Relaxed structures: F-43m InSb(100) on Fm-3m MgO(100)

2 cells of InSb(100) on 5 of MgO(100), with [001] along [01-3]; the film is strained by +1.4% and +1.4% in the plane and −1.5% along its normal. The learned potential PET-MAD placed the film on the substrate, for up to three pairs of terminations. DFT then relaxed up to 6 Å on each side of the interface, with the rest of the substrate held and the rest of the film rigid, and the same atoms of each slab alone.

The interface (14 In, 45 Mg, 45 O and 14 Sb atoms), relaxed in r2SCAN+rVV10:
118
Lattice="2.9591 5.9181 0 -5.9181 2.9591 0 0 0 53.76" pbc="T T F"
O -1.482 1.479 7.235
O -4.441 4.438 7.235
O -1.482 4.438 7.235
O 1.477 4.438 7.235
O -1.482 7.397 7.235
Mg -2.962 2.959 7.251
Mg -0.003 2.959 7.251
Mg -2.962 5.918 7.251
Mg -0.003 5.918 7.251
Mg 2.956 5.918 7.251
Mg -1.482 1.479 9.339
Mg -4.441 4.439 9.339
Mg -1.482 4.439 9.339
Mg 1.477 4.439 9.339
Mg -1.482 7.397 9.339
O -2.962 2.958 9.358
O -0.003 2.959 9.358
O -2.962 5.918 9.358
O -0.003 5.918 9.358
O 2.956 5.918 9.358
Mg -2.961 2.959 11.434
Mg -0.002 2.959 11.434
Mg -2.961 5.918 11.434
Mg -0.002 5.918 11.434
Mg 2.957 5.918 11.434
O -1.481 1.479 11.451
O -4.44 4.438 11.451
O -1.481 4.438 11.451
O 1.478 4.438 11.451
O -1.481 7.397 11.451
O 0 0 13.534
Mg -1.48 1.48 13.534
O -2.959 2.959 13.534
O 0 2.959 13.534
Mg -4.439 4.439 13.534
Mg -1.48 4.439 13.534
Mg 1.48 4.439 13.534
O -2.959 5.918 13.534
O 0 5.918 13.534
Mg -1.48 7.398 13.534
Mg 0 0 15.626
O -1.48 1.48 15.626
Mg -2.959 2.959 15.626
Mg 0 2.959 15.626
O -4.439 4.439 15.626
O -1.48 4.439 15.626
O 1.48 4.439 15.626
Mg -2.959 5.918 15.626
Mg 0 5.918 15.626
O -1.48 7.398 15.626
O 0 0 17.719
Mg -1.48 1.48 17.719
O -2.959 2.959 17.719
O 0 2.959 17.719
Mg -4.439 4.439 17.719
Mg -1.48 4.439 17.719
Mg 1.48 4.439 17.719
O -2.959 5.918 17.719
O 0 5.918 17.719
Mg -1.48 7.398 17.719
O -1.479 1.48 19.81
Mg -2.958 2.961 19.815
Mg 0 2.962 19.819
O -4.439 4.438 19.818
O -1.477 4.44 19.82
O 1.477 4.438 19.82
Mg -2.959 5.918 19.821
Mg 0 5.915 19.819
Mg 2.958 5.917 19.815
O -1.479 7.399 19.818
O -0.016 0.017 21.91
Mg -1.479 1.48 21.89
O -2.942 2.943 21.911
O -0.014 2.952 21.933
Mg -4.436 4.448 21.914
Mg -1.479 4.44 21.933
Mg 1.48 4.437 21.933
O -2.959 5.918 21.911
O 0.015 5.926 21.933
Mg -1.481 7.388 21.914
Mg -2.995 2.989 23.983
O -4.444 4.429 23.967
O -1.49 4.411 24.027
O 1.491 4.466 24.027
O -1.474 7.408 23.968
Mg -2.922 8.847 23.982
Mg 0.05 2.985 24.057
Mg -2.959 5.918 24.07
Mg -0.049 5.893 24.058
O -1.479 1.48 24.259
In -1.477 1.48 26.612
Sb 1.054 2.364 27.227
Sb -1.047 6.513 27.228
In -4.434 2.959 28.872
In 0.005 4.439 28.938
Sb -2.227 3.688 30.515
Sb 2.237 5.189 30.515
In -1.474 1.48 32.109
In -2.954 5.919 32.109
Sb 0.745 2.22 33.717
Sb -0.734 6.658 33.717
In -4.433 2.96 35.324
In 0.005 4.439 35.324
Sb -2.214 3.699 36.931
Sb 2.225 5.179 36.931
In -1.474 1.48 38.539
In -2.954 5.919 38.539
Sb 0.745 2.22 40.146
Sb -0.734 6.658 40.146
In -4.433 2.96 41.753
In 0.005 4.439 41.753
Sb -2.201 3.702 43.344
Sb 2.213 5.174 43.343
In -1.473 1.478 44.976
In -2.959 5.917 44.978
In 0.004 4.438 46.6
Sb -0.847 6.992 46.649
Sb 0.855 1.883 46.658

The strained slab of F-43m InSb(100) alone (14 In and 14 Sb atoms), relaxed in r2SCAN+rVV10:
28
Lattice="2.9591 5.9181 0 -5.9181 2.9591 0 0 0 33.6" pbc="T T F"
In -1.465 1.479 6.939
Sb 1.084 2.334 7.038
Sb -1.059 6.551 7.038
In -4.431 2.961 8.749
In 0.006 4.44 8.749
Sb -2.213 3.698 10.38
Sb 2.223 5.187 10.38
In -1.482 1.482 11.973
In -2.961 5.92 11.973
Sb 0.737 2.221 13.58
Sb -0.742 6.66 13.58
In -4.441 2.961 15.187
In -0.002 4.441 15.187
Sb -2.222 3.701 16.794
Sb 2.217 5.181 16.794
In -1.482 1.482 18.401
In -2.961 5.92 18.401
Sb 0.737 2.221 20.009
Sb -0.742 6.66 20.009
In -4.441 2.961 21.616
In -0.002 4.441 21.616
Sb -2.209 3.704 23.207
Sb 2.206 5.176 23.206
In -1.48 1.48 24.839
In -2.966 5.918 24.841
Sb 0.847 1.885 26.521
In -0.003 4.44 26.462
Sb -0.855 6.994 26.512

The interface (14 In, 45 Mg, 45 O and 14 Sb atoms), relaxed in r2SCAN+rVV10:
118
Lattice="2.9591 5.9181 0 -5.9181 2.9591 0 0 0 56" pbc="T T F"
O -1.482 1.479 7.257
Mg -2.962 2.959 7.273
Mg -0.003 2.959 7.273
O -4.441 4.438 7.257
O -1.482 4.438 7.257
O 1.477 4.438 7.257
Mg -2.962 5.918 7.273
Mg -0.003 5.918 7.273
Mg 2.956 5.918 7.273
O -1.482 7.397 7.257
Mg -1.482 1.479 9.361
O -2.962 2.958 9.38
O -0.003 2.959 9.38
Mg -4.441 4.439 9.361
Mg -1.482 4.439 9.361
Mg 1.477 4.439 9.361
O -2.962 5.918 9.38
O -0.003 5.918 9.38
O 2.956 5.918 9.38
Mg -1.482 7.397 9.361
O -1.481 1.479 11.473
Mg -2.961 2.959 11.456
Mg -0.002 2.959 11.456
O -4.44 4.438 11.473
O -1.481 4.438 11.473
O 1.478 4.438 11.473
Mg -2.961 5.918 11.456
Mg -0.002 5.918 11.456
Mg 2.957 5.918 11.456
O -1.481 7.397 11.473
O 0 0 13.556
Mg -1.48 1.48 13.556
O -2.959 2.959 13.556
O 0 2.959 13.556
Mg -4.439 4.439 13.556
Mg -1.48 4.439 13.556
Mg 1.48 4.439 13.556
O -2.959 5.918 13.556
O 0 5.918 13.556
Mg -1.48 7.398 13.556
Mg 0 0 15.649
O -1.48 1.48 15.649
Mg -2.959 2.959 15.649
Mg 0 2.959 15.649
O -4.439 4.439 15.649
O -1.48 4.439 15.649
O 1.48 4.439 15.649
Mg -2.959 5.918 15.649
Mg 0 5.918 15.649
O -1.48 7.398 15.649
O 0 0 17.741
Mg -1.48 1.48 17.741
O -2.959 2.959 17.741
O 0 2.959 17.741
Mg -4.439 4.439 17.741
Mg -1.48 4.439 17.741
Mg 1.48 4.439 17.741
O -2.959 5.918 17.741
O 0 5.918 17.741
Mg -1.48 7.398 17.741
O -1.48 1.478 19.841
Mg -2.96 2.959 19.842
Mg 0 2.958 19.843
O -4.44 4.438 19.842
O -1.481 4.439 19.842
O 1.479 4.438 19.842
Mg -2.962 5.917 19.844
Mg 0 5.917 19.842
Mg 2.958 5.917 19.843
O -1.482 7.396 19.841
Mg -1.482 1.478 21.945
O -2.964 2.957 21.934
O 0.003 2.955 21.941
Mg -1.482 4.439 21.947
Mg 1.477 4.435 21.949
O -0.001 5.916 21.94
O 2.956 5.914 21.943
Mg -1.483 7.394 21.941
Mg -4.439 4.436 21.95
O -2.965 5.92 21.951
Mg -0.008 0.009 24.037
O -1.482 1.476 24.049
Mg -0.014 2.944 24.04
Mg -2.947 2.962 24.023
O -1.484 4.426 24.032
Mg 0.004 5.915 24.037
O -1.472 7.417 24.048
O -4.444 4.427 24.078
O 1.472 4.442 24.087
Mg -2.976 5.904 24.072
Sb -1.52 6.505 26.729
In 0.605 4.184 27.052
In -4.37 3.171 28.025
Sb 1.872 6.249 28.903
Sb -2.321 4.89 28.991
In -1.492 2.587 30.586
In -3.088 7.136 30.62
Sb -3.773 1.892 32.219
Sb 0.666 3.372 32.219
In -4.513 4.111 33.827
In -0.074 5.591 33.827
Sb -0.814 0.413 35.434
Sb -2.293 4.851 35.434
In -1.553 2.632 37.041
In -3.033 7.07 37.041
Sb -3.773 1.892 38.648
Sb 0.666 3.372 38.648
In -4.513 4.111 40.256
In -0.074 5.591 40.256
Sb -0.814 0.413 41.863
Sb -2.293 4.851 41.863
In -1.546 2.611 43.462
In -3.039 7.092 43.46
Sb -3.777 1.899 45.095
Sb 0.667 3.379 45.094
In -3.968 4.304 46.589
In -0.639 5.412 46.575
Sb -2.271 4.789 48.688

The strained slab of F-43m InSb(100) alone (14 In and 14 Sb atoms), relaxed in r2SCAN+rVV10:
28
Lattice="2.9591 5.9181 0 -5.9181 2.9591 0 0 0 38.4" pbc="T T F"
Sb -1.609 7.472 7.729
In -4.286 3.49 9.609
In -0.22 6.091 9.606
Sb -2.263 4.731 11.131
Sb 2.141 6.314 11.131
In -3.15 6.959 12.717
In -1.646 2.529 12.795
Sb 0.566 3.269 14.367
Sb -0.913 7.708 14.367
In -4.612 4.009 15.974
In -0.173 5.489 15.974
Sb -2.393 4.749 17.581
Sb 2.046 6.228 17.581
In -1.653 2.53 19.189
In -3.133 6.968 19.189
Sb 0.566 3.269 20.796
Sb -0.913 7.708 20.796
In -4.612 4.009 22.403
In -0.173 5.489 22.403
Sb -2.393 4.749 24.01
Sb 2.046 6.228 24.01
In -1.646 2.509 25.61
In -3.138 6.99 25.607
Sb 0.567 3.276 27.241
Sb -0.918 7.715 27.242
In -4.067 4.202 28.736
In -0.738 5.31 28.723
Sb -2.371 4.686 30.835
